Relaxed structures from a DFT study of Mo(C6H6)2 adsorbed on Mo(111)

They can include metastable forms and reference structures, such as a clean host or a free molecule. Learned potentials proposed many of the starting structures, and made any amorphous part.

A slab (C12H12Mo109), relaxed in rev-vdW-DF2 with the first 54 atoms held:
133
Lattice="13.3588 0 0 -6.6794 11.5691 0 0 0 30" pbc="T T F"
Mo 0 2.571 6
Mo 4.453 2.571 6
Mo 8.906 2.571 6
Mo -2.226 6.427 6
Mo 2.227 6.427 6
Mo 6.679 6.427 6
Mo -4.453 10.284 6
Mo 0 10.284 6
Mo 4.453 10.284 6
Mo 2.227 1.286 6.909
Mo 6.679 1.286 6.909
Mo 11.132 1.286 6.909
Mo 0 5.142 6.909
Mo 4.453 5.142 6.909
Mo 8.906 5.142 6.909
Mo -2.226 8.998 6.909
Mo 2.226 8.998 6.909
Mo 6.679 8.998 6.909
Mo 0 0 7.818
Mo 4.453 0 7.818
Mo 8.906 0 7.818
Mo -2.227 3.856 7.818
Mo 2.226 3.856 7.818
Mo 6.679 3.856 7.818
Mo -4.453 7.713 7.818
Mo 0 7.713 7.818
Mo 4.453 7.713 7.818
Mo 0 2.571 8.727
Mo 4.453 2.571 8.727
Mo 8.906 2.571 8.727
Mo -2.226 6.427 8.727
Mo 2.227 6.427 8.727
Mo 6.679 6.427 8.727
Mo -4.453 10.284 8.727
Mo 0 10.284 8.727
Mo 4.453 10.284 8.727
Mo 2.227 1.286 9.636
Mo 6.679 1.286 9.636
Mo 11.132 1.286 9.636
Mo 0 5.142 9.636
Mo 4.453 5.142 9.636
Mo 8.906 5.142 9.636
Mo -2.226 8.998 9.636
Mo 2.226 8.998 9.636
Mo 6.679 8.998 9.636
Mo 0 0 10.545
Mo 4.453 0 10.545
Mo 8.906 0 10.545
Mo -2.227 3.856 10.545
Mo 2.226 3.856 10.545
Mo 6.679 3.856 10.545
Mo -4.453 7.713 10.545
Mo 0 7.713 10.545
Mo 4.453 7.713 10.545
Mo -0.003 2.573 11.464
Mo 4.456 2.573 11.462
Mo 8.906 2.567 11.465
Mo -2.225 6.427 11.46
Mo 2.228 6.43 11.466
Mo 6.679 6.427 11.462
Mo -4.451 10.283 11.461
Mo 0.001 10.282 11.466
Mo 4.453 10.281 11.469
Mo 2.228 1.288 12.396
Mo 6.687 1.286 12.398
Mo 11.128 1.283 12.4
Mo -0.002 5.148 12.396
Mo 4.456 5.148 12.396
Mo 8.906 5.138 12.394
Mo -2.225 8.993 12.391
Mo 2.232 9 12.372
Mo 6.678 8.997 12.397
Mo 0.002 0.003 13.29
Mo 4.455 0.003 13.29
Mo -2.224 3.851 13.288
Mo 2.229 3.86 13.291
Mo 6.676 3.852 13.29
Mo -4.451 7.715 13.284
Mo 0.017 7.723 13.295
Mo 4.439 7.726 13.298
Mo 2.228 11.536 13.288
Mo 0.009 10.293 14.227
Mo 4.452 10.291 14.246
Mo 0.008 2.58 14.285
Mo 4.448 2.574 14.281
Mo 8.909 2.551 14.282
Mo -2.233 6.427 14.273
Mo 2.225 6.435 14.252
Mo 6.685 6.432 14.271
Mo -4.443 10.286 14.277
Mo 2.228 1.287 15.023
Mo 6.687 1.274 15.026
Mo 11.125 1.277 15.03
Mo 8.901 5.135 15.011
Mo 0.001 5.158 15.029
Mo 4.452 5.16 15.027
Mo -2.213 9.001 15.022
Mo 6.679 9.002 15.02
Mo 2.21 8.976 15.125
Mo 0.019 0.008 15.735
Mo 4.443 0.009 15.738
Mo -2.23 3.864 15.736
Mo 2.231 3.858 15.739
Mo 6.683 3.857 15.737
Mo -4.447 7.708 15.737
Mo 8.921 0.073 15.835
Mo -0.097 7.663 15.796
Mo 4.52 7.688 15.797
C 1.506 8.796 17.324
C 2.935 8.351 17.439
H 3.074 7.255 17.565
H 0.75 8.006 17.651
H 0.146 10.493 17.75
C 1.184 10.156 17.783
C 3.935 9.242 18.039
C 2.25 11.077 18.117
H 4.96 8.888 18.203
C 3.615 10.616 18.235
H 8.669 0.512 18.477
H 4.377 11.317 18.579
Mo 2.283 9.268 19.505
H 0.128 7.262 20.411
H 2.498 6.401 20.582
C 0.926 7.921 20.759
C 2.27 7.434 20.851
H -0.382 9.635 21.019
C 0.637 9.257 21.128
C 3.293 8.292 21.33
H 4.321 7.928 21.377
C 1.679 10.147 21.5
C 3.021 9.656 21.61
H 1.457 11.189 21.735
H 3.823 10.324 21.924

A slab (C12H12Mo109), relaxed in rev-vdW-DF2 with the first 54 atoms held:
133
Lattice="13.3588 0 0 -6.6794 11.5691 0 0 0 30" pbc="T T F"
Mo 0 2.571 6
Mo 4.453 2.571 6
Mo 8.906 2.571 6
Mo -2.226 6.427 6
Mo 2.227 6.427 6
Mo 6.679 6.427 6
Mo -4.453 10.284 6
Mo 0 10.284 6
Mo 4.453 10.284 6
Mo 2.227 1.286 6.909
Mo 6.679 1.286 6.909
Mo 11.132 1.286 6.909
Mo 0 5.142 6.909
Mo 4.453 5.142 6.909
Mo 8.906 5.142 6.909
Mo -2.226 8.998 6.909
Mo 2.226 8.998 6.909
Mo 6.679 8.998 6.909
Mo 0 0 7.818
Mo 4.453 0 7.818
Mo 8.906 0 7.818
Mo -2.227 3.856 7.818
Mo 2.226 3.856 7.818
Mo 6.679 3.856 7.818
Mo -4.453 7.713 7.818
Mo 0 7.713 7.818
Mo 4.453 7.713 7.818
Mo 0 2.571 8.727
Mo 4.453 2.571 8.727
Mo 8.906 2.571 8.727
Mo -2.226 6.427 8.727
Mo 2.227 6.427 8.727
Mo 6.679 6.427 8.727
Mo -4.453 10.284 8.727
Mo 0 10.284 8.727
Mo 4.453 10.284 8.727
Mo 2.227 1.286 9.636
Mo 6.679 1.286 9.636
Mo 11.132 1.286 9.636
Mo 0 5.142 9.636
Mo 4.453 5.142 9.636
Mo 8.906 5.142 9.636
Mo -2.226 8.998 9.636
Mo 2.226 8.998 9.636
Mo 6.679 8.998 9.636
Mo 0 0 10.545
Mo 4.453 0 10.545
Mo 8.906 0 10.545
Mo -2.227 3.856 10.545
Mo 2.226 3.856 10.545
Mo 6.679 3.856 10.545
Mo -4.453 7.713 10.545
Mo 0 7.713 10.545
Mo 4.453 7.713 10.545
Mo 0 2.573 11.459
Mo 4.454 2.57 11.462
Mo 8.906 2.571 11.462
Mo -2.225 6.428 11.471
Mo 2.225 6.428 11.471
Mo 6.681 6.427 11.462
Mo -4.45 10.282 11.459
Mo 0 10.283 11.471
Mo 4.451 10.283 11.459
Mo 2.23 1.287 12.392
Mo 6.681 1.285 12.401
Mo 11.13 1.287 12.392
Mo 0.001 5.147 12.411
Mo 4.454 5.141 12.402
Mo 8.907 5.141 12.401
Mo -2.221 8.995 12.411
Mo 2.223 8.995 12.411
Mo 6.68 8.994 12.392
Mo 0.002 -0.001 13.288
Mo -2.22 3.857 13.285
Mo 2.222 3.858 13.286
Mo 6.68 3.856 13.287
Mo -4.449 7.715 13.285
Mo 0 7.713 13.306
Mo 4.449 7.716 13.285
Mo -2.227 11.564 13.285
Mo 2.229 11.564 13.285
Mo 0.001 2.549 14.267
Mo 4.467 2.579 14.294
Mo 8.895 2.577 14.295
Mo -2.2 6.441 14.268
Mo 2.201 6.442 14.267
Mo 6.681 6.411 14.294
Mo -4.471 10.294 14.271
Mo 0.001 10.254 14.268
Mo 4.472 10.294 14.267
Mo 2.219 1.281 15.015
Mo 6.68 1.273 15.021
Mo 11.142 1.28 15.015
Mo 0 5.138 15.034
Mo 4.444 5.148 15.022
Mo 8.917 5.148 15.021
Mo -2.228 8.999 15.032
Mo 2.23 8.999 15.034
Mo 6.679 9.007 15.015
Mo 4.439 0.029 15.725
Mo 8.923 0.029 15.726
Mo 2.245 3.826 15.725
Mo 11.117 3.828 15.726
Mo 6.682 3.855 15.745
Mo 4.488 7.712 15.726
Mo 8.874 7.711 15.725
Mo -6.677 11.568 15.75
Mo 0.002 7.712 15.983
H 0.19 5.188 18.026
H -2.091 6.288 17.99
C 0.11 6.278 18.003
H 2.28 6.614 17.993
C -1.187 6.902 18.029
C 1.297 7.089 18.031
C -1.296 8.336 18
C 1.189 8.524 18.001
H -2.281 8.812 18.02
C -0.107 9.147 18.027
H 2.093 9.139 18.023
H -0.187 10.236 17.987
Mo 0 7.715 19.799
H -2.077 6.3 21.549
H -2.267 8.806 21.55
H -0.191 10.224 21.544
H 0.189 5.21 21.555
C 0.107 6.298 21.578
H 2.265 6.629 21.551
C -1.176 6.915 21.573
C 1.281 7.101 21.575
C -1.284 8.334 21.575
C 1.174 8.52 21.576
C -0.109 9.136 21.571
H 2.075 9.136 21.551

A slab (C12H12Mo109), relaxed in rev-vdW-DF2 with the first 54 atoms held:
133
Lattice="13.3588 0 0 -6.6794 11.5691 0 0 0 30" pbc="T T F"
Mo 0 2.571 6
Mo 4.453 2.571 6
Mo 8.906 2.571 6
Mo -2.226 6.427 6
Mo 2.227 6.427 6
Mo 6.679 6.427 6
Mo -4.453 10.284 6
Mo 0 10.284 6
Mo 4.453 10.284 6
Mo 2.227 1.286 6.909
Mo 6.679 1.286 6.909
Mo 11.132 1.286 6.909
Mo 0 5.142 6.909
Mo 4.453 5.142 6.909
Mo 8.906 5.142 6.909
Mo -2.226 8.998 6.909
Mo 2.226 8.998 6.909
Mo 6.679 8.998 6.909
Mo 0 0 7.818
Mo 4.453 0 7.818
Mo 8.906 0 7.818
Mo -2.227 3.856 7.818
Mo 2.226 3.856 7.818
Mo 6.679 3.856 7.818
Mo -4.453 7.713 7.818
Mo 0 7.713 7.818
Mo 4.453 7.713 7.818
Mo 0 2.571 8.727
Mo 4.453 2.571 8.727
Mo 8.906 2.571 8.727
Mo -2.226 6.427 8.727
Mo 2.227 6.427 8.727
Mo 6.679 6.427 8.727
Mo -4.453 10.284 8.727
Mo 0 10.284 8.727
Mo 4.453 10.284 8.727
Mo 2.227 1.286 9.636
Mo 6.679 1.286 9.636
Mo 11.132 1.286 9.636
Mo 0 5.142 9.636
Mo 4.453 5.142 9.636
Mo 8.906 5.142 9.636
Mo -2.226 8.998 9.636
Mo 2.226 8.998 9.636
Mo 6.679 8.998 9.636
Mo 0 0 10.545
Mo 4.453 0 10.545
Mo 8.906 0 10.545
Mo -2.227 3.856 10.545
Mo 2.226 3.856 10.545
Mo 6.679 3.856 10.545
Mo -4.453 7.713 10.545
Mo 0 7.713 10.545
Mo 4.453 7.713 10.545
Mo 0.001 2.567 11.461
Mo 4.456 2.569 11.466
Mo 8.904 2.571 11.465
Mo -2.228 6.427 11.46
Mo 2.23 6.429 11.463
Mo 6.68 6.426 11.459
Mo -4.451 10.285 11.462
Mo -0.003 10.285 11.469
Mo 4.451 10.285 11.465
Mo 2.232 1.28 12.396
Mo 6.68 1.28 12.372
Mo 11.131 1.278 12.399
Mo 0.003 5.139 12.396
Mo 4.461 5.141 12.396
Mo 8.902 5.143 12.391
Mo -2.225 8.999 12.397
Mo 2.227 9.003 12.4
Mo 6.68 9 12.394
Mo 0 0.005 13.29
Mo 4.472 0.005 13.297
Mo 8.876 0.015 13.288
Mo 6.681 3.837 13.295
Mo -2.221 3.853 13.29
Mo 2.23 3.852 13.291
Mo -4.45 7.71 13.285
Mo 0.003 7.709 13.289
Mo 4.449 7.713 13.287
Mo 8.911 2.56 14.224
Mo 0.007 10.28 14.247
Mo 0.004 2.573 14.279
Mo 4.462 2.567 14.254
Mo -2.227 6.415 14.275
Mo 2.233 6.418 14.285
Mo 6.684 6.433 14.272
Mo -4.45 10.277 14.274
Mo 4.436 10.291 14.278
Mo 2.244 1.278 15.026
Mo 11.119 1.285 15.028
Mo 0.005 5.14 15.023
Mo 4.468 5.134 15.028
Mo 8.903 5.128 15.023
Mo -2.221 8.996 15.019
Mo 2.223 9.007 15.03
Mo 6.678 9.007 15.01
Mo 6.669 1.312 15.122
Mo 2.232 3.85 15.738
Mo -2.209 3.86 15.739
Mo -0.002 7.693 15.736
Mo 4.464 7.711 15.736
Mo 8.9 7.709 15.736
Mo -6.677 11.566 15.738
Mo 6.688 3.966 15.796
Mo -2.276 11.522 15.798
Mo 2.28 11.51 15.834
C 6.864 2.003 17.325
C 5.732 1.029 17.443
H 4.727 1.486 17.554
H 9.027 2.254 17.741
H 6.601 3.064 17.653
C 8.193 1.55 17.765
C -0.722 11.275 18.038
C 8.407 0.159 18.112
H -1.568 10.603 18.227
C 0.611 10.822 18.248
H 2.716 11.419 18.475
H 0.801 9.803 18.592
Mo 6.861 1.1 19.503
H 6.562 4.021 20.424
H 4.429 2.673 20.527
C 5.377 2.22 20.819
C 6.586 2.985 20.766
H 8.735 2.969 21.091
C 7.81 2.393 21.166
H 4.5 0.287 21.291
C 5.417 0.879 21.279
C 7.866 1.024 21.535
C 6.657 0.26 21.592
H 8.819 0.561 21.796
H 0.008 10.781 21.892

A slab (C12H12Mo109), relaxed in rev-vdW-DF2 with the first 54 atoms held:
133
Lattice="13.3588 0 0 -6.6794 11.5691 0 0 0 30" pbc="T T F"
Mo 0 2.571 6
Mo 4.453 2.571 6
Mo 8.906 2.571 6
Mo -2.226 6.427 6
Mo 2.227 6.427 6
Mo 6.679 6.427 6
Mo -4.453 10.284 6
Mo 0 10.284 6
Mo 4.453 10.284 6
Mo 2.227 1.286 6.909
Mo 6.679 1.286 6.909
Mo 11.132 1.286 6.909
Mo 0 5.142 6.909
Mo 4.453 5.142 6.909
Mo 8.906 5.142 6.909
Mo -2.226 8.998 6.909
Mo 2.226 8.998 6.909
Mo 6.679 8.998 6.909
Mo 0 0 7.818
Mo 4.453 0 7.818
Mo 8.906 0 7.818
Mo -2.227 3.856 7.818
Mo 2.226 3.856 7.818
Mo 6.679 3.856 7.818
Mo -4.453 7.713 7.818
Mo 0 7.713 7.818
Mo 4.453 7.713 7.818
Mo 0 2.571 8.727
Mo 4.453 2.571 8.727
Mo 8.906 2.571 8.727
Mo -2.226 6.427 8.727
Mo 2.227 6.427 8.727
Mo 6.679 6.427 8.727
Mo -4.453 10.284 8.727
Mo 0 10.284 8.727
Mo 4.453 10.284 8.727
Mo 2.227 1.286 9.636
Mo 6.679 1.286 9.636
Mo 11.132 1.286 9.636
Mo 0 5.142 9.636
Mo 4.453 5.142 9.636
Mo 8.906 5.142 9.636
Mo -2.226 8.998 9.636
Mo 2.226 8.998 9.636
Mo 6.679 8.998 9.636
Mo 0 0 10.545
Mo 4.453 0 10.545
Mo 8.906 0 10.545
Mo -2.227 3.856 10.545
Mo 2.226 3.856 10.545
Mo 6.679 3.856 10.545
Mo -4.453 7.713 10.545
Mo 0 7.713 10.545
Mo 4.453 7.713 10.545
Mo 0.003 2.569 11.466
Mo 4.451 2.571 11.465
Mo 8.907 2.567 11.462
Mo -2.223 6.429 11.464
Mo 2.227 6.426 11.459
Mo 6.678 6.427 11.46
Mo -4.455 10.285 11.469
Mo -0.002 10.285 11.465
Mo 4.455 10.285 11.462
Mo 2.227 1.28 12.371
Mo 6.678 1.279 12.398
Mo 11.138 1.28 12.396
Mo 0.008 5.141 12.395
Mo 4.449 5.143 12.391
Mo 8.909 5.14 12.396
Mo -2.225 9.004 12.401
Mo 2.226 9 12.394
Mo 6.68 8.999 12.397
Mo 0.019 0.005 13.298
Mo 4.424 0.016 13.288
Mo 8.905 0.006 13.29
Mo 2.228 3.837 13.295
Mo -2.222 3.852 13.292
Mo 6.685 3.854 13.29
Mo -4.449 7.709 13.29
Mo -0.004 7.713 13.287
Mo 4.455 7.71 13.284
Mo 4.459 2.56 14.224
Mo -4.444 10.281 14.247
Mo 0.009 2.568 14.256
Mo 8.911 2.574 14.279
Mo -2.22 6.419 14.285
Mo 2.231 6.434 14.273
Mo 6.68 6.416 14.275
Mo -0.018 10.292 14.278
Mo 4.455 10.277 14.275
Mo 6.667 1.286 15.027
Mo 11.15 1.279 15.026
Mo 0.015 5.135 15.028
Mo 4.45 5.128 15.022
Mo 8.912 5.139 15.023
Mo -2.229 9.009 15.032
Mo 2.225 9.007 15.01
Mo 6.685 8.996 15.018
Mo 2.215 1.312 15.124
Mo -2.22 3.849 15.738
Mo 6.697 3.862 15.739
Mo 0.011 7.712 15.737
Mo 4.448 7.71 15.736
Mo 8.904 7.693 15.736
Mo 2.229 11.566 15.738
Mo 2.23 3.967 15.796
Mo -2.167 11.52 15.837
Mo 6.628 11.526 15.795
C 2.418 2.012 17.319
C 1.323 0.991 17.437
H 0.302 1.416 17.566
H 2.106 3.06 17.648
H 4.566 2.354 17.743
C 3.759 1.62 17.778
C -5.077 11.252 18.042
C 4.031 0.239 18.119
H -5.892 10.538 18.207
C -3.725 10.851 18.238
H -1.646 11.538 18.478
H -3.493 9.843 18.586
Mo 2.443 1.112 19.503
H 1.751 3.981 20.388
H -0.159 2.338 20.57
C 1.934 2.965 20.743
C 0.852 2.033 20.842
H 4.07 3.266 20.999
C 3.241 2.565 21.113
C 1.099 0.724 21.331
H 0.277 0.007 21.383
C 3.506 1.222 21.497
C 2.421 0.295 21.616
H 4.523 0.907 21.732
H -4.07 10.84 21.939
